Relaxed structures: Fm-3m Ar(111) on P63/mmc MoSe2(0001)

3 cells of Ar(111) on 4 of MoSe2(0001), with [11-2] along [11-20]; the film is strained by +4.4% and +4.4% in the plane and −3.6% along its normal. The learned potential PET-MAD placed the film on the substrate, for up to three pairs of terminations. DFT then relaxed up to 6 Å on each side of the interface, with the rest of the substrate held and the rest of the film rigid, and the same atoms of each slab alone.

The interface (Ar21Mo16Se32), relaxed in r2SCAN+rVV10:
69
Lattice="6.6199 0 0 -3.31 5.733 0 0 0 57.6" pbc="T T F"
Se 1.66 0.955 6.615
Se 4.97 0.955 6.615
Se 0.005 3.822 6.615
Se 3.315 3.822 6.615
Mo 0.003 1.91 8.27
Mo 3.313 1.91 8.27
Mo -1.652 4.777 8.27
Mo 1.658 4.777 8.27
Se 1.657 0.954 9.918
Se 4.967 0.954 9.918
Se 0.002 3.821 9.918
Se 3.312 3.821 9.918
Se 0 1.911 13.203
Se 3.31 1.911 13.203
Se -1.655 4.777 13.203
Se 1.655 4.777 13.203
Mo 1.655 0.956 14.863
Mo 4.965 0.956 14.863
Mo 0 3.822 14.863
Mo 3.31 3.822 14.863
Se 0 1.911 16.522
Se 3.31 1.911 16.522
Se -1.655 4.777 16.522
Se 1.655 4.777 16.522
Se 1.655 0.956 19.766
Se 4.965 0.956 19.766
Se 0 3.822 19.766
Se 3.31 3.822 19.766
Mo 0 1.911 21.426
Mo 3.31 1.911 21.426
Mo -1.655 4.777 21.426
Mo 1.655 4.777 21.426
Se 1.655 0.956 23.085
Se 4.965 0.956 23.085
Se 0 3.822 23.085
Se 3.31 3.822 23.085
Se 0.011 1.915 26.37
Se 3.323 1.915 26.37
Se -1.643 4.784 26.37
Se 1.666 4.78 26.369
Mo 1.667 0.962 28.027
Mo 4.977 0.959 28.027
Mo 0.01 3.826 28.027
Mo 3.323 3.827 28.026
Se 0.01 1.915 29.684
Se 3.325 1.916 29.683
Se -1.643 4.786 29.683
Se 1.667 4.779 29.682
Ar 1.734 1.76 33.135
Ar -1.564 3.652 33.292
Ar 1.759 5.683 33.328
Ar 3.971 1.801 36.238
Ar 0.712 3.668 36.197
Ar -2.584 5.633 36.216
Ar 1.821 1.813 39.174
Ar -1.489 3.724 39.174
Ar 1.821 5.635 39.174
Ar 4.028 1.813 42.054
Ar 0.718 3.724 42.054
Ar -2.592 5.635 42.054
Ar -0.385 1.813 44.934
Ar 2.924 3.724 44.934
Ar -0.385 5.635 44.934
Ar 1.807 1.78 47.972
Ar -1.503 3.691 47.972
Ar 1.807 5.602 47.972
Ar 4.017 1.784 50.964
Ar 0.707 3.695 50.964
Ar -2.603 5.606 50.964

The strained slab of Fm-3m Ar(111) alone (Ar21), relaxed in r2SCAN+rVV10:
21
Lattice="6.6199 0 0 -3.31 5.733 0 0 0 32" pbc="T T F"
Ar 1.813 1.784 7.114
Ar -1.518 3.687 7.125
Ar 1.82 5.612 7.114
Ar 4.029 1.768 10.099
Ar 0.709 3.681 10.1
Ar -2.594 5.593 10.11
Ar 1.831 1.826 13.096
Ar -1.479 3.737 13.096
Ar 1.831 5.649 13.096
Ar 4.037 1.826 15.975
Ar 0.728 3.737 15.975
Ar -2.582 5.649 15.975
Ar -0.376 1.826 18.855
Ar 2.934 3.737 18.855
Ar -0.376 5.649 18.855
Ar 1.817 1.793 21.893
Ar -1.493 3.704 21.893
Ar 1.817 5.615 21.893
Ar 4.027 1.797 24.886
Ar 0.717 3.708 24.886
Ar -2.593 5.619 24.886
